Relaxed point defects in TaHf3Fe8 (P3m1)

Each is one defect in a periodic cell, named by the atoms that it adds and removes. Nearby atoms may have rearranged, and its site needn't be the most stable one. Unless it was free, the lattice is the bulk crystal's, which may come from another functional.

One interstitial H atom (Fe8HHf3Ta, net moment 15.7 μB), relaxed in r2SCAN with the lattice free:
13
Lattice="4.9696 -0.0001 -0.0014 2.4849 -4.3032 0.0037 0.0023 0.0082 -8.1195" pbc="T T T"
Fe 0.012 -0.009 -8.111
Ta 2.505 -1.453 -7.642
Fe 3.744 -3.587 -6.107
Fe 6.21 -3.588 -6.128
Fe 4.976 -1.456 -6.114
Hf 2.489 -1.391 -4.635
Fe 4.993 -0.059 -4.07
Hf 4.941 -2.865 -3.567
H 1.936 -2.887 -3.499
Fe 3.729 -0.751 -1.989
Fe 1.267 -0.727 -1.983
Fe 2.513 -2.861 -1.94
Hf 4.978 -2.89 -0.467
